Relaxed structures from a DFT study of iPrOH adsorbed on α-quartz SiO2(0001) with 9.7 geminal silanols per nm²

They can include metastable forms and reference structures, such as a clean host or a free molecule. Learned potentials proposed many of the starting structures, and made any amorphous part.

A slab (C3H36O85Si35), relaxed in r2SCAN+rVV10 with the first 56 atoms held:
159
Lattice="12.8783 0 0 -6.4392 11.153 0 0 0 30" pbc="T T F"
O 4.898 0.035 5
H 0.004 0.703 5.009
O 0.299 1.628 5
H 8.283 2.296 5.009
O 8.578 3.221 5
H 3.683 3.89 5.009
O 3.978 4.815 5
H -0.916 5.483 5.009
O -0.621 6.408 5
H 7.363 7.076 5.009
O 7.658 8.001 5
H 2.764 8.669 5.009
O 3.058 9.595 5
H -1.836 10.263 5.009
H 6.634 0.006 5.192
H 2.035 1.599 5.192
H 10.314 3.192 5.192
H 5.714 4.786 5.192
H 1.115 6.379 5.192
H -3.485 7.972 5.192
H 4.794 9.565 5.192
O 7.541 0.274 5.441
O 2.942 1.867 5.441
O -1.658 3.46 5.441
O 6.621 5.053 5.441
O 2.022 6.647 5.441
O -2.578 8.24 5.441
O 5.701 9.833 5.441
Si 4.106 0.968 6.098
Si -0.493 2.562 6.098
Si 7.786 4.155 6.098
Si 3.187 5.748 6.098
Si -1.413 7.341 6.098
Si 6.866 8.935 6.098
Si 2.267 10.528 6.098
O 9.677 0.513 6.697
O 5.077 2.107 6.697
O 0.478 3.7 6.697
O 8.757 5.293 6.697
O 4.157 6.887 6.697
O -0.442 8.48 6.697
O -5.042 10.073 6.697
O -0.869 1.538 7.291
O 7.41 3.131 7.291
O 2.81 4.724 7.291
O -1.789 6.317 7.291
O 6.49 7.911 7.291
O 1.891 9.504 7.291
O -2.709 11.097 7.291
Si 10.744 0.739 7.89
Si 6.144 2.333 7.89
Si 1.545 3.926 7.89
Si -3.054 5.519 7.89
Si 5.224 7.113 7.89
Si 0.625 8.706 7.89
Si -3.974 10.299 7.89
O 6.61 0.912 8.483
O 2.025 2.511 8.493
O 10.326 4.096 8.455
O 5.683 5.691 8.494
O 1.104 7.298 8.512
O -3.509 8.874 8.481
O 4.774 10.471 8.48
O 10.053 1.569 9.087
O 5.466 3.164 9.099
O 0.863 4.766 9.09
O 9.15 6.344 9.1
O 4.542 7.946 9.095
O -0.065 9.552 9.09
O -4.638 11.141 9.1
Si 1.758 1.481 9.709
Si 10.015 3.071 9.662
Si 5.41 4.657 9.707
Si 0.829 6.251 9.715
Si -3.776 7.842 9.695
Si 4.502 9.44 9.693
Si -0.095 11.044 9.706
O 8.549 3.321 10.277
O 4.917 0.131 10.424
O 0.297 1.689 10.371
O 3.956 4.843 10.385
O -0.63 6.46 10.379
O 7.639 8.03 10.354
O 3.053 9.643 10.376
O 7.503 0.13 10.807
O 2.892 1.727 10.839
O -1.751 3.285 10.812
O 6.543 4.899 10.836
O -2.635 8.088 10.813
O 5.65 9.68 10.804
O 1.961 6.458 10.854
Si 7.873 4.219 11.437
Si 4.19 1.064 11.533
Si -0.441 2.623 11.466
Si 3.248 5.749 11.524
Si -1.339 7.404 11.484
Si 6.94 8.978 11.462
Si 2.351 10.594 11.48
O 8.934 5.321 11.95
O -4.844 10.056 11.947
O 9.866 0.529 11.982
O 0.588 3.757 11.961
O -0.265 8.496 11.99
O 5.226 2.16 12.1
O 4.322 6.828 12.051
O 7.505 3.316 12.716
O 3.702 0.212 12.821
O -0.862 1.791 12.789
O 2.781 4.887 12.814
O -1.803 6.585 12.798
O 6.479 8.166 12.777
O 1.891 9.775 12.795
Si 10.772 0.881 13.278
Si 6.248 2.497 13.323
Si 1.456 4.091 13.286
Si -3.061 5.677 13.262
Si 5.26 7.241 13.307
Si 0.647 8.863 13.28
Si -3.979 10.43 13.264
O 6.948 1.2 14
H 1.587 1.883 14.049
O -2.326 4.428 13.982
O 6.047 6.041 14.043
O 1.39 7.628 14.009
O -3.238 9.201 14.01
O 5.081 10.778 13.978
H 6.527 0.328 14.147
O 1.944 2.793 14.114
O 1.469 0.148 14.235
H 10.148 3.558 14.169
O 0.575 5.094 14.233
H 5.719 5.127 14.23
H 0.976 6.751 14.17
H -3.638 8.321 14.173
H 4.675 9.907 14.166
H -5.918 11.06 14.213
H 8.897 1.558 14.289
O 9.85 1.762 14.3
H -0.376 4.888 14.282
H 7.928 6.38 14.257
O 8.886 6.575 14.259
H 3.383 7.968 14.294
O 4.337 8.161 14.3
H -1.244 9.568 14.257
O -0.29 9.762 14.28
O 5.548 3.48 14.397
H 4.906 3.125 15.096
H 4.141 0.614 15.553
H 3.057 2.651 15.551
O 3.862 2.594 16.101
C 4.071 1.212 16.474
H 6.204 1.532 16.598
H 1.967 0.816 16.758
C 5.389 1.151 17.214
C 2.905 0.723 17.306
H 5.62 0.12 17.484
H -3.401 10.822 17.561
H 5.332 1.748 18.126
H 2.836 1.301 18.229

A slab (C3H36O85Si35), relaxed in r2SCAN+rVV10 with the first 56 atoms held:
159
Lattice="12.8783 0 0 -6.4392 11.153 0 0 0 30" pbc="T T F"
O 4.898 0.035 5
H 0.004 0.703 5.009
O 0.299 1.628 5
H 8.283 2.296 5.009
O 8.578 3.221 5
H 3.683 3.89 5.009
O 3.978 4.815 5
H -0.916 5.483 5.009
O -0.621 6.408 5
H 7.363 7.076 5.009
O 7.658 8.001 5
H 2.764 8.669 5.009
O 3.058 9.595 5
H -1.836 10.263 5.009
H 6.634 0.006 5.192
H 2.035 1.599 5.192
H 10.314 3.192 5.192
H 5.714 4.786 5.192
H 1.115 6.379 5.192
H -3.485 7.972 5.192
H 4.794 9.565 5.192
O 7.541 0.274 5.441
O 2.942 1.867 5.441
O -1.658 3.46 5.441
O 6.621 5.053 5.441
O 2.022 6.647 5.441
O -2.578 8.24 5.441
O 5.701 9.833 5.441
Si 4.106 0.968 6.098
Si -0.493 2.562 6.098
Si 7.786 4.155 6.098
Si 3.187 5.748 6.098
Si -1.413 7.341 6.098
Si 6.866 8.935 6.098
Si 2.267 10.528 6.098
O 9.677 0.513 6.697
O 5.077 2.107 6.697
O 0.478 3.7 6.697
O 8.757 5.293 6.697
O 4.157 6.887 6.697
O -0.442 8.48 6.697
O -5.042 10.073 6.697
O -0.869 1.538 7.291
O 7.41 3.131 7.291
O 2.81 4.724 7.291
O -1.789 6.317 7.291
O 6.49 7.911 7.291
O 1.891 9.504 7.291
O -2.709 11.097 7.291
Si 10.744 0.739 7.89
Si 6.144 2.333 7.89
Si 1.545 3.926 7.89
Si -3.054 5.519 7.89
Si 5.224 7.113 7.89
Si 0.625 8.706 7.89
Si -3.974 10.299 7.89
O 6.611 0.914 8.487
O 2.026 2.512 8.495
O 10.327 4.096 8.453
O 5.684 5.692 8.496
O 1.104 7.298 8.511
O -3.509 8.874 8.481
O 4.775 10.47 8.479
O 10.049 1.566 9.085
O 5.465 3.165 9.099
O 0.863 4.766 9.089
O 9.149 6.345 9.099
O 4.543 7.946 9.095
O -0.065 9.552 9.09
O -4.636 11.14 9.101
Si 1.759 1.481 9.711
Si 10.01 3.07 9.657
Si 5.409 4.657 9.708
Si 0.828 6.252 9.713
Si -3.777 7.843 9.695
Si 4.503 9.441 9.692
Si -0.095 11.044 9.708
O 8.541 3.322 10.266
O 4.917 0.134 10.426
O 0.294 1.686 10.367
O 3.954 4.844 10.384
O -0.631 6.46 10.377
O 7.641 8.037 10.359
O 3.053 9.643 10.374
O 7.501 0.125 10.812
O 2.891 1.726 10.843
O -1.761 3.278 10.811
O 6.54 4.896 10.841
O -2.635 8.088 10.813
O 5.65 9.684 10.803
O 1.96 6.461 10.851
Si 7.872 4.213 11.434
Si 4.189 1.062 11.54
Si -0.448 2.618 11.46
Si 3.245 5.751 11.522
Si -1.34 7.403 11.483
Si 6.941 8.987 11.464
Si 2.35 10.588 11.482
O 0.576 3.761 11.945
O 8.936 5.312 11.947
O 9.863 0.525 11.986
O -0.265 8.493 11.989
O -4.85 10.068 11.956
O 5.224 2.159 12.111
O 4.321 6.826 12.054
O 7.512 3.301 12.709
O 3.704 0.208 12.825
O -0.862 1.788 12.786
O 2.772 4.888 12.81
O -1.801 6.579 12.794
O 6.475 8.174 12.778
O 1.897 9.761 12.794
Si 10.772 0.879 13.28
Si 6.255 2.491 13.328
Si 1.45 4.079 13.267
Si -3.058 5.67 13.258
Si 5.264 7.239 13.306
Si 0.648 8.855 13.28
Si -3.977 10.431 13.274
O 6.953 1.199 14.011
O -2.317 4.421 13.977
O 6.061 6.04 14.034
O 1.386 7.612 14.003
O -3.239 9.189 14
O 5.078 10.776 13.981
H 1.6 1.861 14.057
O 1.958 2.775 14.072
H 6.527 0.334 14.176
H 10.156 3.551 14.164
O 0.567 5.06 14.239
H 5.749 5.112 14.189
H 7.927 6.369 14.244
H 0.963 6.74 14.161
H -3.643 8.313 14.169
H 4.67 9.907 14.172
H -5.906 11.058 14.238
O 1.48 0.148 14.255
H 8.902 1.56 14.299
O 9.855 1.764 14.302
H -0.387 4.862 14.265
O 8.886 6.559 14.259
H 3.386 7.951 14.298
O 4.34 8.143 14.314
H -1.235 9.566 14.275
O -0.28 9.754 14.286
O 5.572 3.502 14.389
H 4.903 3.213 15.092
H 3.037 2.802 15.46
H 2.775 5.365 15.865
O 3.791 2.835 16.084
H 4.511 5.433 16.235
C 3.527 5.197 16.641
H 1.327 3.56 16.967
C 3.464 3.764 17.142
H 3.323 5.895 17.456
C 2.107 3.41 17.718
H 4.241 3.603 17.893
H 2.086 2.369 18.041
H 1.876 4.046 18.574

A slab (C3H36O85Si35), relaxed in r2SCAN+rVV10 with the first 56 atoms held:
159
Lattice="12.8783 0 0 -6.4392 11.153 0 0 0 30" pbc="T T F"
O 4.898 0.035 5
H 0.004 0.703 5.009
O 0.299 1.628 5
H 8.283 2.296 5.009
O 8.578 3.221 5
H 3.683 3.89 5.009
O 3.978 4.815 5
H -0.916 5.483 5.009
O -0.621 6.408 5
H 7.363 7.076 5.009
O 7.658 8.001 5
H 2.764 8.669 5.009
O 3.058 9.595 5
H -1.836 10.263 5.009
H 6.634 0.006 5.192
H 2.035 1.599 5.192
H 10.314 3.192 5.192
H 5.714 4.786 5.192
H 1.115 6.379 5.192
H -3.485 7.972 5.192
H 4.794 9.565 5.192
O 7.541 0.274 5.441
O 2.942 1.867 5.441
O -1.658 3.46 5.441
O 6.621 5.053 5.441
O 2.022 6.647 5.441
O -2.578 8.24 5.441
O 5.701 9.833 5.441
Si 4.106 0.968 6.098
Si -0.493 2.562 6.098
Si 7.786 4.155 6.098
Si 3.187 5.748 6.098
Si -1.413 7.341 6.098
Si 6.866 8.935 6.098
Si 2.267 10.528 6.098
O 9.677 0.513 6.697
O 5.077 2.107 6.697
O 0.478 3.7 6.697
O 8.757 5.293 6.697
O 4.157 6.887 6.697
O -0.442 8.48 6.697
O -5.042 10.073 6.697
O -0.869 1.538 7.291
O 7.41 3.131 7.291
O 2.81 4.724 7.291
O -1.789 6.317 7.291
O 6.49 7.911 7.291
O 1.891 9.504 7.291
O -2.709 11.097 7.291
Si 10.744 0.739 7.89
Si 6.144 2.333 7.89
Si 1.545 3.926 7.89
Si -3.054 5.519 7.89
Si 5.224 7.113 7.89
Si 0.625 8.706 7.89
Si -3.974 10.299 7.89
O 6.611 0.913 8.486
O 2.026 2.512 8.494
O 10.325 4.096 8.455
O 5.684 5.692 8.495
O 1.104 7.299 8.512
O -3.508 8.875 8.482
O 4.775 10.47 8.479
O 10.05 1.567 9.086
O 5.465 3.165 9.099
O 0.862 4.766 9.089
O 9.149 6.344 9.099
O 4.541 7.945 9.094
O -0.065 9.553 9.09
O -4.637 11.141 9.101
Si 1.759 1.481 9.71
Si 10.01 3.07 9.66
Si 5.409 4.657 9.707
Si 0.828 6.252 9.714
Si -3.777 7.842 9.695
Si 4.5 9.44 9.691
Si -0.094 11.045 9.708
O 8.542 3.319 10.272
O 4.919 0.136 10.43
O 0.295 1.69 10.368
O 3.954 4.845 10.382
O -0.632 6.46 10.377
O 7.638 8.033 10.353
O 3.05 9.642 10.371
O 7.503 0.129 10.811
O 2.89 1.725 10.843
O -1.759 3.28 10.813
O 6.54 4.896 10.839
O -2.637 8.086 10.815
O 5.646 9.68 10.804
O 1.96 6.459 10.853
Si 7.87 4.213 11.437
Si 4.188 1.062 11.542
Si -0.445 2.621 11.462
Si 3.246 5.749 11.522
Si -1.341 7.401 11.484
Si 6.937 8.981 11.46
Si 2.351 10.589 11.48
O 8.933 5.312 11.949
O -4.852 10.063 11.947
O 9.868 0.522 11.984
O 0.578 3.763 11.951
O -0.267 8.492 11.99
O 5.216 2.16 12.12
O 4.322 6.825 12.053
O 7.504 3.306 12.714
O 3.699 0.203 12.824
O -0.859 1.788 12.786
O 2.778 4.884 12.809
O -1.803 6.577 12.795
O 6.479 8.167 12.775
O 1.895 9.764 12.791
Si 10.776 0.877 13.278
Si 6.251 2.49 13.334
Si 1.453 4.084 13.274
Si -3.06 5.669 13.26
Si 5.263 7.239 13.307
Si 0.651 8.853 13.278
Si -3.981 10.421 13.265
O 6.957 1.192 14.002
H 1.587 1.865 14.037
O -2.323 4.42 13.98
O 6.056 6.042 14.04
O 1.393 7.615 14.002
O -3.24 9.183 13.995
O 5.084 10.775 13.981
H 6.535 0.321 14.146
O 1.953 2.773 14.076
H 10.151 3.55 14.166
O 0.575 5.073 14.239
H 5.736 5.124 14.226
H 0.978 6.74 14.169
H -3.642 8.306 14.164
H 4.677 9.903 14.166
H -5.913 11.045 14.229
O 1.474 0.131 14.252
H 8.901 1.554 14.289
O 9.854 1.758 14.3
H -0.377 4.871 14.278
H 7.927 6.371 14.252
O 8.886 6.563 14.26
H 3.387 7.961 14.297
O 4.34 8.157 14.303
H -1.232 9.566 14.269
O -0.278 9.754 14.284
O 5.576 3.486 14.412
H 4.906 3.204 15.113
H 3.009 2.806 15.505
H 3.919 0.272 15.763
O 3.752 2.963 16.121
H 5.488 0.928 16.278
C 4.474 0.692 16.606
H 1.772 1.214 16.784
C 3.772 1.932 17.13
H -1.901 11.078 17.38
C 2.359 1.648 17.598
H 4.354 2.362 17.949
H 1.872 2.564 17.935
H 2.365 0.934 18.422

A slab (C3H36O85Si35), relaxed in r2SCAN+rVV10 with the first 56 atoms held:
159
Lattice="12.8783 0 0 -6.4392 11.153 0 0 0 30" pbc="T T F"
O 4.898 0.035 5
H 0.004 0.703 5.009
O 0.299 1.628 5
H 8.283 2.296 5.009
O 8.578 3.221 5
H 3.683 3.89 5.009
O 3.978 4.815 5
H -0.916 5.483 5.009
O -0.621 6.408 5
H 7.363 7.076 5.009
O 7.658 8.001 5
H 2.764 8.669 5.009
O 3.058 9.595 5
H -1.836 10.263 5.009
H 6.634 0.006 5.192
H 2.035 1.599 5.192
H 10.314 3.192 5.192
H 5.714 4.786 5.192
H 1.115 6.379 5.192
H -3.485 7.972 5.192
H 4.794 9.565 5.192
O 7.541 0.274 5.441
O 2.942 1.867 5.441
O -1.658 3.46 5.441
O 6.621 5.053 5.441
O 2.022 6.647 5.441
O -2.578 8.24 5.441
O 5.701 9.833 5.441
Si 4.106 0.968 6.098
Si -0.493 2.562 6.098
Si 7.786 4.155 6.098
Si 3.187 5.748 6.098
Si -1.413 7.341 6.098
Si 6.866 8.935 6.098
Si 2.267 10.528 6.098
O 9.677 0.513 6.697
O 5.077 2.107 6.697
O 0.478 3.7 6.697
O 8.757 5.293 6.697
O 4.157 6.887 6.697
O -0.442 8.48 6.697
O -5.042 10.073 6.697
O -0.869 1.538 7.291
O 7.41 3.131 7.291
O 2.81 4.724 7.291
O -1.789 6.317 7.291
O 6.49 7.911 7.291
O 1.891 9.504 7.291
O -2.709 11.097 7.291
Si 10.744 0.739 7.89
Si 6.144 2.333 7.89
Si 1.545 3.926 7.89
Si -3.054 5.519 7.89
Si 5.224 7.113 7.89
Si 0.625 8.706 7.89
Si -3.974 10.299 7.89
O 6.626 0.914 8.479
O 2.013 2.505 8.486
O 10.301 4.1 8.484
O 5.701 5.695 8.489
O 1.1 7.288 8.486
O -3.497 8.88 8.485
O 4.764 10.469 8.486
O 10.067 1.573 9.095
O 5.466 3.167 9.095
O 0.867 4.763 9.095
O 9.149 6.355 9.097
O 4.539 7.945 9.094
O -0.052 9.545 9.095
O -4.658 11.132 9.094
Si 1.738 1.473 9.699
Si 10.023 3.067 9.694
Si 5.426 4.661 9.7
Si 0.832 6.257 9.701
Si -3.765 7.85 9.7
Si 4.491 9.438 9.7
Si -0.084 11.041 9.697
O 4.902 0.115 10.364
O 0.283 1.681 10.371
O 8.565 3.274 10.355
O 3.972 4.867 10.368
O -0.618 6.469 10.379
O 7.66 8.063 10.372
O 3.046 9.639 10.392
O 7.495 0.126 10.817
O 2.875 1.707 10.824
O -1.723 3.3 10.826
O 6.564 4.891 10.827
O 1.978 6.49 10.818
O -2.624 8.09 10.82
O 5.641 9.679 10.812
Si 4.186 1.04 11.48
Si -0.423 2.617 11.485
Si 7.864 4.201 11.478
Si 3.272 5.804 11.487
Si -1.325 7.41 11.49
Si 6.942 9.006 11.472
Si 2.335 10.582 11.502
O 9.854 0.518 12.005
O 5.219 2.162 11.998
O 0.645 3.715 11.988
O 8.935 5.29 11.991
O 4.356 6.884 11.995
O -0.257 8.502 12.003
O -4.881 10.117 11.975
O 3.748 0.177 12.775
O -0.863 1.786 12.801
O 7.426 3.345 12.78
O 2.822 4.957 12.788
O -1.783 6.565 12.791
O 6.505 8.183 12.791
O 1.873 9.773 12.819
Si 10.77 0.877 13.293
Si 6.129 2.525 13.293
Si 1.568 4.061 13.274
Si -3.029 5.659 13.278
Si 5.262 7.271 13.283
Si 0.682 8.785 13.304
Si -3.935 10.42 13.252
O 1.545 7.52 13.853
O 2.304 2.801 13.979
O -2.287 4.415 14
O 6.019 6.043 14.014
O -3.227 9.155 13.956
O 5.074 10.788 14.016
O 6.762 1.259 14.073
H 1.883 1.934 14.135
H -3.635 8.281 14.132
H 10.184 3.546 14.186
H 5.61 5.167 14.185
H 1.117 6.697 14.16
H 3.367 7.963 14.23
H 4.667 9.913 14.183
O 1.623 0.17 14.311
H 8.901 1.583 14.321
O 9.851 1.781 14.306
H 4.276 3.291 14.279
O 5.226 3.496 14.255
H -0.296 4.783 14.288
O 0.664 4.947 14.308
H 7.96 6.364 14.263
O 8.917 6.554 14.282
O 4.323 8.167 14.277
H -1.188 9.471 14.319
H -5.771 11.131 14.337
O -0.234 9.412 14.478
H 6.141 0.776 14.656
H 3.695 0.689 15.43
O 4.611 0.582 15.711
H -2.024 9.899 16.645
H 0.31 10.693 16.764
C -1.819 10.943 16.919
H 2.56 0.223 17.408
C -0.423 11.049 17.488
H 6.24 0.935 17.742
C 3.549 0.286 17.869
H 3.74 1.325 18.145
H -0.336 10.442 18.39
H -2.906 10.833 18.776
